Relaxed structures from a DFT study of the reaction Si-H + HCl → Si-Cl + H2 of one molecule with one Si-H bond in hydrogenated amorphous silicon carbonitride (SiCN:H) with 39% H (modelled as Si36N22C28H54)

They can include metastable forms, forms that only their symmetry keeps from distorting, and reference structures, such as a clean host or a free molecule. Many lattices were held, and may come from another functional. Learned potentials proposed many of the starting structures, and made any amorphous part.

A cell of the film with the gas or its products, at a minimum along the reaction's path (28 C, 1 Cl, 55 H, 22 N and 36 Si atoms), relaxed in r2SCAN+rVV10:
142
Lattice="11.2505 -0.0813 -0.3651 -0.0861 11.3931 0.3412 -0.3669 0.3356 11.7494" pbc="T T T"
Si 6.95 0.368 -0.055
Si 10.942 8.008 0.115
H 3.48 0.781 0.199
C 9.368 3.877 0.164
H 5.91 1.354 0.342
H 9.011 2.849 0.306
H 0.129 5.846 0.286
Si 3.988 6.287 0.335
Si 2.501 8.642 0.347
Si 5.398 8.966 0.368
H 9.261 9.581 0.446
N 9.448 8.614 0.684
Si 8.127 7.492 0.925
N 0.972 9.23 0.862
N 2.597 7.064 1.026
N -0.04 6.447 1.094
H 9.479 4.313 1.156
N 3.89 9.392 1.161
H 6.012 5.146 1.282
C 6.585 8.323 1.642
C 5.154 5.674 1.712
H 8.8 11.134 1.678
C 7.725 11.283 1.842
H 9.644 6.216 2.041
Si 1.326 6.662 2.133
H 7.735 0.749 2.181
H 4.57 4.929 2.272
N 8.706 6.551 2.279
Si 0.899 9.518 2.551
Si 5.716 7.072 2.848
H 9.298 9.328 2.792
Si 7.073 9.772 2.766
H -0.096 10.58 2.782
Si 3.916 9.288 2.936
H 10.976 4.561 3.008
N 0.52 7.925 3.11
H 1.986 1.092 3.258
N 2.116 5.651 3.258
H 4.153 2.955 3.371
N 2.377 9.9 3.383
H 5.252 11.333 3.389
H 9.675 1.017 3.545
H 9.363 4.165 3.584
H 1.76 4.779 3.648
N 4.192 7.644 3.587
C 8.611 9.199 3.649
C 5.407 10.258 3.568
C 10.426 4.162 3.862
Si 8.566 7.333 3.852
H 10.722 3.12 3.995
N 6.885 6.96 4.153
C 1.846 0.882 4.323
H 5.286 2.017 4.373
C 4.427 2.701 4.403
Si 3.045 6.584 4.425
C 9.341 0.615 4.508
H 8.284 0.881 4.641
H 0.845 1.246 4.581
H 6.06 4.871 4.581
H 5.436 10.123 4.659
Si 0.303 7.959 4.822
Si 9.512 10.154 4.944
Si 1.782 10.475 4.923
H 6.503 6.913 5.092
C 10.003 6.951 5.114
H 9.901 1.127 5.302
Si 2.977 1.957 5.285
Si 4.966 4.242 5.334
C 0.072 9.793 5.317
Si 10.507 5.17 5.431
N 1.893 7.466 5.391
N 1.901 3.268 5.53
N 3.641 5.391 5.557
H 0.979 2.924 5.788
H 8.276 4.49 6.141
Si 2.307 4.619 6.48
C 9.277 4.446 6.596
H 7.895 9.254 6.562
C 8.977 9.469 6.611
C 2.42 9.981 6.604
N 0.746 5.26 6.712
H 5.015 10.7 6.72
H 6.401 2.93 6.768
H 9.513 3.387 6.785
Si 9.879 7.818 6.841
N 3.534 1.347 6.851
C 5.579 3.63 7.002
Si 2.105 8.082 6.985
H 6.786 6.007 7.062
Si 0.614 9.982 7.136
Si 3.713 10.992 7.396
H 0.671 5.955 7.461
H 8.91 0.562 7.573
H 4.247 7.457 7.632
Si 4.206 2.673 7.841
C 0.415 8.217 7.801
H 6.365 8.378 7.947
C 3.017 4.135 8.132
Si 6.348 4.981 8.064
Si 9.3 10.55 8.097
N 9.011 7.01 8.152
C 3.306 7.421 8.201
Si 9.242 5.268 8.263
H 6.389 11.169 8.447
H 2.134 3.79 8.698
C -0.077 10.671 8.728
N 6.023 8.581 8.887
H 6.018 1.754 9.034
H 10.527 4.984 8.979
N 3.795 10.445 9.042
H 7.983 3.412 9.111
C 7.81 4.499 9.133
Si 3.59 5.686 9.063
H 0.246 11.627 9.148
N 5.326 5.816 9.185
C 4.96 1.848 9.31
Si 0.438 8.96 9.517
C 8.412 9.776 9.542
Si 6.602 10.131 9.485
Si 3.492 8.744 9.552
Si 8.846 7.925 9.667
Si 5.916 7.249 10.01
H 4.925 2.549 10.155
N 10.516 8.132 10.176
Si 4.212 11.607 10.273
H 2.415 1.657 10.41
N 1.96 8.932 10.366
H 8.93 10.252 10.38
H 7.527 1.45 10.791
C 2.987 5.389 10.821
C 2.826 0.787 10.944
H 9.289 1.481 10.867
Si 7.688 5.08 10.905
H 1.889 5.368 10.871
C 7.617 6.993 10.889
Cl 10.503 1.058 10.999
H 3.326 4.361 11.019
C 4.506 7.937 10.99
C 5.7 10.716 11.07
H 9.982 4.16 11.434
H 1.93 11.457 11.385
H 6.412 4.594 11.494

A cell of the film with the gas or its products, at a minimum along the reaction's path (28 C, 1 Cl, 55 H, 22 N and 36 Si atoms), relaxed in r2SCAN+rVV10:
142
Lattice="11.2505 -0.0813 -0.3651 -0.0861 11.3931 0.3412 -0.3669 0.3356 11.7494" pbc="T T T"
Si 7.098 0.274 -0.126
H 6.232 1.457 0.078
C 9.503 3.907 0.084
Si 10.971 7.989 0.068
H 3.624 0.778 0.193
H 0.155 5.831 0.248
H 9.195 2.879 0.294
Si 4.009 6.262 0.291
Si 2.531 8.625 0.301
Si 5.434 8.93 0.329
H 9.273 9.557 0.382
N 9.475 8.596 0.637
N 0.999 9.218 0.813
Si 8.162 7.46 0.876
H 9.675 4.406 1.034
N 2.626 7.048 0.985
N -0.007 6.435 1.054
N 3.926 9.366 1.12
H 6.039 5.122 1.21
C 6.615 8.283 1.603
C 5.181 5.637 1.657
H 8.812 11.14 1.756
C 7.725 11.245 1.849
H 9.689 6.196 1.989
Si 1.357 6.644 2.091
H 7.65 0.72 2.158
H 4.609 4.879 2.212
N 8.747 6.52 2.227
H 7.545 3.181 2.346
Si 0.931 9.498 2.506
H 9.317 9.284 2.739
Si 7.093 9.718 2.747
H -0.06 10.567 2.736
H 6.944 3.138 2.786
Si 5.746 7.027 2.8
Si 3.945 9.249 2.896
H 11.04 4.508 2.957
N 0.552 7.908 3.065
H 2.02 1.06 3.216
N 2.142 5.625 3.212
H 4.19 2.912 3.327
N 2.41 9.871 3.341
H 5.291 11.28 3.41
H 9.682 0.983 3.501
H 9.413 4.145 3.513
N 4.223 7.603 3.541
H 1.782 4.755 3.601
C 8.644 9.154 3.606
C 5.433 10.199 3.557
C 10.472 4.123 3.805
Si 8.603 7.29 3.804
H 10.744 3.075 3.945
N 6.92 6.913 4.102
C 1.876 0.851 4.281
H 5.313 1.976 4.347
C 4.458 2.665 4.364
Si 3.075 6.551 4.382
C 9.359 0.574 4.464
H 0.873 1.213 4.536
H 6.079 4.842 4.53
H 8.301 0.832 4.604
H 5.452 10.029 4.643
Si 0.336 7.93 4.777
Si 9.542 10.114 4.896
Si 1.815 10.444 4.883
H 6.543 6.851 5.042
C 10.042 6.909 5.061
Si 3.004 1.926 5.245
H 9.919 1.087 5.256
Si 4.993 4.212 5.291
N 1.927 7.438 5.347
C 0.105 9.763 5.275
Si 10.542 5.129 5.374
N 1.928 3.236 5.487
N 3.667 5.357 5.513
H 1.005 2.893 5.742
H 8.298 4.469 6.062
Si 2.335 4.586 6.438
C 9.295 4.405 6.523
H 7.929 9.197 6.506
C 9.01 9.415 6.553
C 2.452 9.955 6.568
H 6.434 2.907 6.726
H 9.512 3.34 6.702
N 0.773 5.226 6.667
H 5.046 10.672 6.686
N 3.562 1.319 6.81
Si 9.917 7.774 6.788
Si 2.138 8.054 6.942
C 5.609 3.607 6.957
H 6.79 5.997 7.021
Si 0.644 9.954 7.096
H 0.696 5.925 7.412
Si 3.745 10.967 7.361
H 8.921 0.497 7.49
H 4.278 7.422 7.589
Si 4.239 2.645 7.796
C 0.449 8.188 7.755
H 6.371 8.331 7.901
Si 6.373 4.959 8.023
Si 9.321 10.496 8.037
C 3.045 4.103 8.09
N 9.059 6.957 8.095
Si 9.274 5.215 8.194
C 3.337 7.391 8.159
H 6.425 11.121 8.397
H 2.162 3.755 8.653
C -0.057 10.636 8.691
N 6.034 8.539 8.842
H 10.562 4.915 8.896
H 6.063 1.732 8.973
Si 3.613 5.655 9.022
N 3.832 10.424 9.012
H 7.993 3.392 9.055
C 7.839 4.479 9.076
H 0.255 11.595 9.117
N 5.348 5.776 9.155
C 5.006 1.821 9.256
Si 6.643 10.081 9.429
Si 3.529 8.716 9.51
Si 0.47 8.926 9.473
C 8.444 9.698 9.47
Si 8.885 7.865 9.607
Si 5.945 7.209 9.973
H 4.975 2.527 10.096
N 10.55 8.091 10.132
Si 4.269 11.586 10.237
N 1.994 8.908 10.32
H 8.961 10.164 10.308
Cl 8.337 1.266 10.442
H 2.515 1.669 10.432
H 1.899 5.365 10.822
C 2.997 5.37 10.777
C 7.651 6.956 10.841
Si 7.756 5.042 10.856
C 2.921 0.788 10.951
H 3.321 4.338 10.98
C 4.536 7.906 10.951
C 5.757 10.676 11.028
H 10.081 4.185 11.283
H 2.01 11.483 11.433
H 6.505 4.529 11.477

A cell of the film after the reaction, with the volatile product taken out (28 C, 1 Cl, 53 H, 22 N and 36 Si atoms), relaxed in r2SCAN+rVV10:
140
Lattice="11.2505 -0.0813 -0.3651 -0.0861 11.3931 0.3412 -0.3669 0.3356 11.7494" pbc="T T T"
Si 7.098 0.276 -0.128
H 6.231 1.458 0.077
C 9.496 3.907 0.089
Si 10.969 7.989 0.068
H 3.62 0.766 0.197
H 0.152 5.83 0.248
H 9.185 2.882 0.302
Si 4.01 6.261 0.291
Si 2.53 8.624 0.301
Si 5.432 8.931 0.329
H 9.271 9.556 0.376
N 9.474 8.597 0.637
N 0.998 9.217 0.812
Si 8.16 7.461 0.876
H 9.663 4.409 1.038
N 2.625 7.047 0.985
N -0.009 6.435 1.053
N 3.924 9.366 1.119
H 6.036 5.113 1.22
C 6.614 8.285 1.603
C 5.179 5.636 1.661
H 8.811 11.14 1.753
C 7.724 11.249 1.848
H 9.685 6.195 1.99
Si 1.355 6.643 2.09
H 7.655 0.727 2.156
H 4.6 4.886 2.218
N 8.743 6.522 2.228
Si 0.929 9.498 2.505
H 9.315 9.287 2.738
Si 7.091 9.721 2.747
H -0.062 10.566 2.735
Si 5.745 7.029 2.801
Si 3.943 9.25 2.895
H 11.023 4.512 2.951
N 0.55 7.907 3.065
H 2.019 1.059 3.214
N 2.139 5.625 3.212
H 4.183 2.922 3.325
N 2.408 9.871 3.34
H 5.287 11.282 3.405
H 9.685 0.985 3.506
H 9.403 4.13 3.513
N 4.221 7.604 3.54
H 1.78 4.755 3.6
C 8.643 9.157 3.605
C 5.43 10.202 3.555
C 10.463 4.121 3.802
Si 8.601 7.293 3.805
H 10.75 3.076 3.941
N 6.918 6.919 4.104
C 1.876 0.85 4.279
H 5.317 1.986 4.33
C 4.457 2.668 4.358
Si 3.073 6.551 4.381
C 9.362 0.574 4.469
H 0.875 1.214 4.535
H 6.082 4.839 4.526
H 8.305 0.833 4.613
H 5.448 10.036 4.641
Si 0.335 7.929 4.777
Si 9.542 10.114 4.897
Si 1.814 10.444 4.882
H 6.54 6.857 5.044
C 10.041 6.91 5.061
Si 3.007 1.925 5.24
H 9.925 1.085 5.261
Si 4.994 4.212 5.287
N 1.926 7.438 5.346
C 0.105 9.762 5.275
Si 10.538 5.128 5.371
N 1.93 3.235 5.484
N 3.668 5.357 5.511
H 1.008 2.89 5.741
H 8.296 4.47 6.066
Si 2.335 4.586 6.434
C 9.294 4.405 6.524
H 7.928 9.196 6.505
C 9.009 9.415 6.553
C 2.451 9.955 6.567
H 6.433 2.908 6.725
H 9.512 3.341 6.703
N 0.772 5.224 6.661
H 5.045 10.669 6.686
N 3.564 1.319 6.807
Si 9.916 7.774 6.787
Si 2.137 8.054 6.942
C 5.609 3.608 6.955
H 6.79 5.998 7.02
Si 0.643 9.954 7.096
H 0.694 5.921 7.406
Si 3.744 10.966 7.36
H 8.919 0.497 7.489
H 4.276 7.422 7.588
Si 4.239 2.646 7.793
C 0.447 8.188 7.755
H 6.368 8.332 7.9
Si 6.372 4.96 8.021
Si 9.32 10.496 8.036
C 3.044 4.104 8.088
N 9.057 6.957 8.095
Si 9.273 5.215 8.195
C 3.336 7.391 8.158
H 6.424 11.121 8.395
H 2.161 3.755 8.651
C -0.059 10.635 8.69
N 6.033 8.54 8.842
H 10.561 4.916 8.898
H 6.062 1.733 8.971
Si 3.612 5.656 9.021
N 3.831 10.425 9.011
H 7.991 3.393 9.055
C 7.838 4.48 9.075
H 0.253 11.595 9.116
N 5.347 5.777 9.154
C 5.006 1.822 9.253
Si 6.642 10.081 9.428
Si 3.529 8.716 9.509
Si 0.468 8.926 9.472
C 8.443 9.698 9.469
Si 8.884 7.866 9.607
Si 5.944 7.209 9.972
H 4.975 2.529 10.093
N 10.549 8.091 10.131
Si 4.269 11.588 10.236
N 1.993 8.909 10.32
H 8.961 10.164 10.307
Cl 8.338 1.266 10.441
H 2.52 1.675 10.439
H 1.9 5.36 10.824
C 2.998 5.368 10.777
C 7.65 6.957 10.841
Si 7.754 5.042 10.856
C 2.921 0.788 10.951
H 3.327 4.337 10.979
C 4.535 7.906 10.95
C 5.757 10.677 11.027
H 10.078 4.183 11.293
H 2.007 11.483 11.421
H 6.501 4.53 11.474

A cell of the film with the gas or its products, at a minimum along the reaction's path (28 C, 1 Cl, 55 H, 22 N and 36 Si atoms), relaxed in r2SCAN+rVV10:
142
Lattice="11.2074 -0.1609 0 -0.1613 11.5685 -0.4409 -0.002 -0.445 11.0987" pbc="T T T"
C 5.542 8.342 -0.228
C 1.086 8.005 -0.084
Si 3.721 2.131 -0.003
N 3.319 3.816 0.237
H 0.138 8.511 0.153
N 8.091 6.809 0.254
N 6.543 10.953 0.267
C 5.612 2.371 0.367
Si 4.654 6.846 0.427
Si 7.434 5.242 0.586
N 5.689 5.441 0.72
H 10.075 10.616 0.722
H 6.272 0.293 0.755
H 1.637 7.823 0.833
N 9.067 10.56 0.842
Si 2.867 11.016 0.865
H 8.572 7.275 1.018
Si 5.804 9.641 1.03
Si 4.857 3.977 1.092
N 3.196 1.18 1.347
H 5.876 1.796 1.264
H 0.647 11.247 1.447
N 4.299 10.224 1.69
H 0.388 2.137 1.906
H 3.106 8.1 1.877
C 3.728 7.213 1.979
C 1.432 10.72 1.997
N 7.068 9.1 2.063
H 1.138 9.667 2.088
C 8.068 4.619 2.23
H 3.09 6.352 2.204
H 9.163 4.58 2.267
H 7.701 3.598 2.414
Si 8.572 9.872 2.388
H 0.561 4.682 2.496
H 6.919 8.237 2.582
H 10.463 10.967 2.635
H 9.522 8.765 2.706
C 4.263 3.609 2.794
H 4.392 7.386 2.823
Si 3.503 1.906 2.955
H 3.53 4.385 3.048
H 7.713 5.247 3.056
H 5.779 1.231 3.343
Si 0.501 2.489 3.347
N 0.589 4.207 3.392
Si 4.494 10.714 3.361
H 5.049 3.648 3.549
H 1.376 7.202 3.726
C 4.825 0.953 3.812
H 5.846 7.439 3.893
N 8.504 10.845 3.938
H 9.45 2.132 3.993
C 2.024 1.717 4.116
Si 1.783 -0.193 4.19
N 10.335 1.688 4.242
H 3.96 6.091 4.176
N 5.848 10.078 4.324
N 3.007 10.503 4.276
Si 10.252 -0.046 4.373
H 9.506 5.643 4.638
H 7.209 1.907 4.709
C 1.419 6.807 4.751
H 5.215 4.671 4.937
Si 0.62 5.105 4.866
N 0.258 11.127 4.857
Si 5.789 8.457 4.979
Si 7.154 11.077 5.045
Si 3.227 6.782 5.232
H 8.241 8.209 5.342
C 10.075 5.166 5.447
H 0.84 7.508 5.368
Si 5.038 1.272 5.629
C 6.895 1.36 5.608
H 9.615 4.193 5.652
C 4.083 8.373 5.797
Si 2.256 2.522 5.855
N 1.59 4.146 5.947
Si 3.441 10.164 5.908
C 7.374 7.954 5.968
H 7.367 4.557 6.068
H 7.326 6.86 6.057
H 9.956 5.787 6.338
Si 4.943 4.368 6.358
C 4.068 2.646 6.453
H 9.56 1.911 6.588
N 4.715 -0.094 6.737
C 3.743 5.799 6.845
H 0.214 2.159 6.888
C 6.763 4.151 6.892
C 7.331 10.654 6.94
Si 0.775 -0.133 7.008
C 1.168 1.673 7.141
Si 7.272 2.344 7.145
C 2.096 10.414 7.176
H 1.65 9.427 7.336
Si 2.148 4.99 7.356
Si 4.236 7.502 7.421
C 9.021 1.873 7.542
H 10.18 9.717 7.471
H 1.197 6.14 7.571
Si 7.232 8.861 7.596
C 10.372 10.783 7.671
H 7.022 4.744 7.776
Si 5.889 -0.172 8.032
N 5.711 8.128 8.06
Si 8.874 0.125 8.25
Si 4.485 2.276 8.287
H 9.555 2.491 8.275
H -0.077 5.904 8.275
C 6.182 1.597 8.478
H 10.819 10.794 8.682
Si 1.611 2.27 8.83
N 2.072 3.971 8.767
N 3.302 8.114 8.799
H 0.734 8.731 8.765
Si 2.988 11.025 8.783
N 4.683 3.858 8.964
Cl 10.041 5.635 8.985
C 4.801 10.59 8.998
H 6.961 6.233 9.202
H 5.601 4.095 9.328
H 9.152 8.572 9.272
C 3.16 1.322 9.356
H 7.925 4.052 9.393
Si 4.838 8.781 9.392
C 8.079 8.811 9.363
H 3.314 6.615 9.669
Si 1.874 8.608 9.702
H 0.491 2.095 9.8
Si 3.328 4.325 9.916
C 8.398 0.449 10.085
Si 7.001 1.857 10.158
Si 7.232 7.317 10.182
H 5.181 -0.359 10.311
N 2.404 10.177 10.294
C 7.903 3.528 10.356
N 3.463 5.912 10.397
H 9.301 0.921 10.514
H 8.969 3.318 10.547
H 0.827 6.589 10.587
Si 8.033 10.381 10.551

A cell of the film with the gas or its products, at a minimum along the reaction's path (28 C, 1 Cl, 55 H, 22 N and 36 Si atoms), relaxed in r2SCAN+rVV10:
142
Lattice="11.2074 -0.1609 0 -0.1613 11.5685 -0.4409 -0.002 -0.445 11.0987" pbc="T T T"
C 5.537 8.335 -0.251
C 1.088 8.065 -0.064
Si 3.71 2.13 -0.017
N 3.307 3.814 0.226
N 8.091 6.798 0.213
H 0.171 8.617 0.194
N 6.541 10.941 0.247
C 5.595 2.362 0.355
Si 4.643 6.846 0.411
Si 7.425 5.239 0.565
H 6.273 0.284 0.736
N 5.676 5.44 0.7
H 10.07 10.598 0.704
H 1.656 7.871 0.839
N 9.062 10.545 0.821
Si 2.857 11.02 0.845
H 8.586 7.261 0.969
Si 5.797 9.633 1.01
Si 4.849 3.976 1.08
N 3.178 1.185 1.331
H 5.852 1.782 1.25
H 0.639 11.255 1.428
N 4.292 10.227 1.667
H 0.36 2.171 1.905
H 3.116 8.109 1.881
C 3.725 7.213 1.967
N 7.058 9.088 2.046
C 1.424 10.729 1.98
H 1.127 9.678 2.077
C 8.063 4.646 2.22
H 9.159 4.591 2.241
H 3.076 6.358 2.186
H 7.682 3.637 2.436
Si 8.562 9.861 2.369
H 0.486 4.71 2.528
H 6.912 8.222 2.559
H 10.456 10.983 2.613
H 9.516 8.76 2.69
C 4.245 3.614 2.779
H 4.397 7.366 2.808
Si 3.484 1.912 2.938
H 3.508 4.39 3.021
H 7.732 5.302 3.035
H 5.762 1.241 3.321
Si 4.483 10.719 3.339
Si 0.472 2.507 3.351
N 0.523 4.226 3.419
H 5.023 3.658 3.542
H 1.35 7.195 3.726
C 4.81 0.958 3.791
H 5.832 7.438 3.875
N 8.495 10.838 3.916
H 9.429 2.136 4.01
C 2.007 1.73 4.101
Si 1.772 -0.184 4.171
N 10.315 1.688 4.244
H 3.934 6.086 4.159
N 5.835 10.08 4.302
N 2.996 10.51 4.256
Si 10.24 -0.046 4.356
H 7.201 1.906 4.689
C 1.397 6.811 4.757
N 0.248 11.128 4.838
H 5.228 4.671 4.915
Si 0.593 5.113 4.899
H 9.468 5.732 4.911
Si 5.775 8.458 4.957
Si 7.145 11.075 5.023
Si 3.212 6.783 5.218
H 8.227 8.206 5.316
H 0.83 7.523 5.373
Si 5.031 1.272 5.609
C 6.888 1.357 5.587
C 10.094 5.157 5.606
H 9.629 4.175 5.748
Si 2.255 2.53 5.838
C 4.071 8.375 5.778
N 1.602 4.151 5.939
C 7.36 7.954 5.944
Si 3.431 10.166 5.887
H 7.306 6.859 6.032
H 7.37 4.56 6.067
Si 4.945 4.37 6.334
C 4.066 2.648 6.435
H 9.556 1.902 6.575
H 10.088 5.668 6.575
N 4.707 -0.094 6.717
C 3.756 5.798 6.828
H 0.212 2.166 6.879
C 6.76 4.146 6.881
C 7.324 10.652 6.917
Si 0.767 -0.134 6.987
C 1.165 1.673 7.121
Si 7.269 2.339 7.127
C 2.088 10.416 7.157
Si 2.143 5.03 7.333
H 1.644 9.429 7.32
Si 4.231 7.505 7.403
C 9.014 1.866 7.527
H 10.178 9.716 7.454
H 1.199 6.148 7.586
Si 7.226 8.86 7.572
C 10.365 10.782 7.653
H 7.015 4.728 7.774
Si 5.883 -0.174 8.01
N 5.705 8.132 8.04
Si 8.865 0.121 8.231
Si 4.484 2.273 8.265
H 9.544 2.487 8.259
C 6.176 1.594 8.459
H 10.812 10.796 8.664
Si 1.615 2.245 8.81
N 2.029 3.988 8.775
N 3.295 8.115 8.784
H 0.726 8.736 8.755
Si 2.986 11.026 8.761
N 4.658 3.854 8.947
C 4.798 10.59 8.978
H 0.579 4.606 9.218
H 6.955 6.227 9.165
H 9.152 8.562 9.247
C 3.164 1.323 9.335
H 5.575 4.112 9.297
C 8.078 8.801 9.335
H 7.973 4.023 9.399
Cl 10.533 4.939 9.419
Si 4.833 8.781 9.374
H 3.295 6.618 9.656
Si 1.869 8.618 9.688
H 0.5 2.087 9.785
Si 3.32 4.327 9.914
C 8.385 0.439 10.066
Si 6.982 1.847 10.144
Si 7.227 7.306 10.151
H 5.175 -0.357 10.291
N 2.401 10.191 10.271
C 7.879 3.503 10.36
N 3.443 5.915 10.385
H 9.285 0.917 10.494
Si 8.03 10.37 10.53
H 8.925 3.263 10.602
H 0.767 6.662 10.624

A cell of the film with the gas or its products, at a minimum along the reaction's path (28 C, 1 Cl, 55 H, 22 N and 36 Si atoms), relaxed in r2SCAN+rVV10:
142
Lattice="11.2074 -0.1609 0 -0.1613 11.5685 -0.4409 -0.002 -0.445 11.0987" pbc="T T T"
C 5.559 8.307 -0.187
C 1.046 7.994 -0.027
Si 3.753 2.101 0.051
N 3.353 3.788 0.287
N 8.146 6.777 0.25
H 0.151 8.556 0.28
N 6.557 10.915 0.32
C 5.649 2.349 0.409
Si 4.672 6.811 0.461
Si 7.474 5.218 0.6
N 5.724 5.414 0.746
H 6.283 0.254 0.806
H 10.084 10.568 0.758
H 1.612 7.713 0.855
N 9.077 10.509 0.879
Si 2.898 10.996 0.929
H 8.586 7.254 1.033
Si 4.895 3.952 1.136
Si 5.818 9.6 1.08
H 5.925 1.775 1.304
N 3.234 1.159 1.407
H 0.666 11.214 1.496
N 4.317 10.186 1.747
H 0.453 2.054 1.917
H 3.096 8.038 1.889
C 3.737 7.167 2.009
N 7.079 9.053 2.113
H 1.174 9.64 2.139
C 1.454 10.697 2.051
C 8.111 4.597 2.242
H 3.113 6.295 2.231
H 9.207 4.554 2.28
H 7.739 3.579 2.429
Si 8.587 9.821 2.432
H 0.8 4.592 2.513
H 6.92 8.204 2.649
H 9.525 8.706 2.75
H 10.467 10.843 2.692
C 4.311 3.581 2.846
H 4.381 7.36 2.862
Si 3.532 1.882 3.012
H 3.597 4.369 3.115
H 7.762 5.227 3.07
H 5.795 1.186 3.397
Si 0.524 2.422 3.356
N 0.583 4.139 3.395
Si 4.503 10.677 3.416
H 5.107 3.609 3.593
H 1.438 7.02 3.633
Si 1.639 11.346 3.801
C 4.839 0.915 3.865
H 9.461 2.033 3.925
H 5.811 7.41 3.929
N 8.51 10.794 3.985
N 10.344 1.616 4.221
C 2.042 1.683 4.165
H 3.993 6.066 4.246
N 3.015 10.47 4.329
Si 10.262 -0.11 4.408
N 5.848 10.035 4.378
C 1.418 6.716 4.69
H 7.212 1.865 4.751
H 9.523 5.796 4.819
Si 0.597 5.033 4.873
N 0.27 11.095 4.908
H 5.167 4.655 5.014
Si 5.754 8.412 5.027
Si 7.159 11.033 5.091
H 9.515 4.066 5.181
H 0.826 7.467 5.218
Si 3.196 6.736 5.271
C 10.02 5.012 5.407
H 8.178 8.126 5.365
H 10.43 8.663 5.574
Si 5.044 1.236 5.681
C 6.902 1.32 5.652
C 4.049 8.331 5.846
Si 2.251 2.481 5.905
N 1.557 4.096 5.999
C 7.322 7.894 6.01
H 10.233 8.088 6.006
Si 3.439 10.129 5.963
H 7.336 4.528 6.098
H 7.252 6.803 6.112
Si 4.91 4.337 6.434
C 4.063 2.604 6.507
H 9.867 5.235 6.464
H 9.561 1.874 6.617
N 4.722 -0.133 6.788
C 6.748 4.121 6.932
C 3.67 5.768 6.909
H 0.218 2.114 6.962
C 7.341 10.613 6.979
Si 0.783 -0.171 7.063
C 1.176 1.629 7.197
Si 7.274 2.315 7.181
C 2.102 10.379 7.235
Si 2.097 4.921 7.421
H 1.66 9.389 7.391
Si 4.191 7.474 7.48
C 9.025 1.842 7.573
Si 7.211 8.819 7.63
H 10.228 9.705 7.659
H 7.02 4.712 7.814
C 10.391 10.786 7.753
Cl 0.669 6.386 7.853
Si 5.902 -0.207 8.077
N 5.686 8.09 8.101
Si 8.879 0.094 8.29
Si 4.493 2.236 8.335
H 9.57 2.453 8.303
C 6.194 1.564 8.519
N 2.089 3.904 8.821
H 10.845 10.908 8.754
Si 3.009 10.989 8.844
Si 1.628 2.208 8.89
N 3.285 8.105 8.869
H 0.71 8.893 8.909
N 4.695 3.827 8.997
C 4.824 10.558 9.048
H 6.975 6.203 9.222
H 9.152 8.545 9.287
C 3.183 1.282 9.416
H 8.014 4.028 9.412
H 5.614 4.064 9.358
Si 4.836 8.75 9.444
C 8.077 8.776 9.388
H 3.285 6.591 9.728
Si 1.861 8.614 9.781
H 0.51 2.026 9.861
Si 3.344 4.29 9.96
C 8.406 0.415 10.126
Si 7.027 1.832 10.19
Si 7.246 7.283 10.208
H 5.205 -0.389 10.359
C 7.952 3.502 10.373
N 3.47 5.878 10.437
N 2.447 10.162 10.371
H 9.314 0.88 10.552
H 9.005 3.271 10.607
H 0.7 6.629 10.592
Si 8.04 10.343 10.591
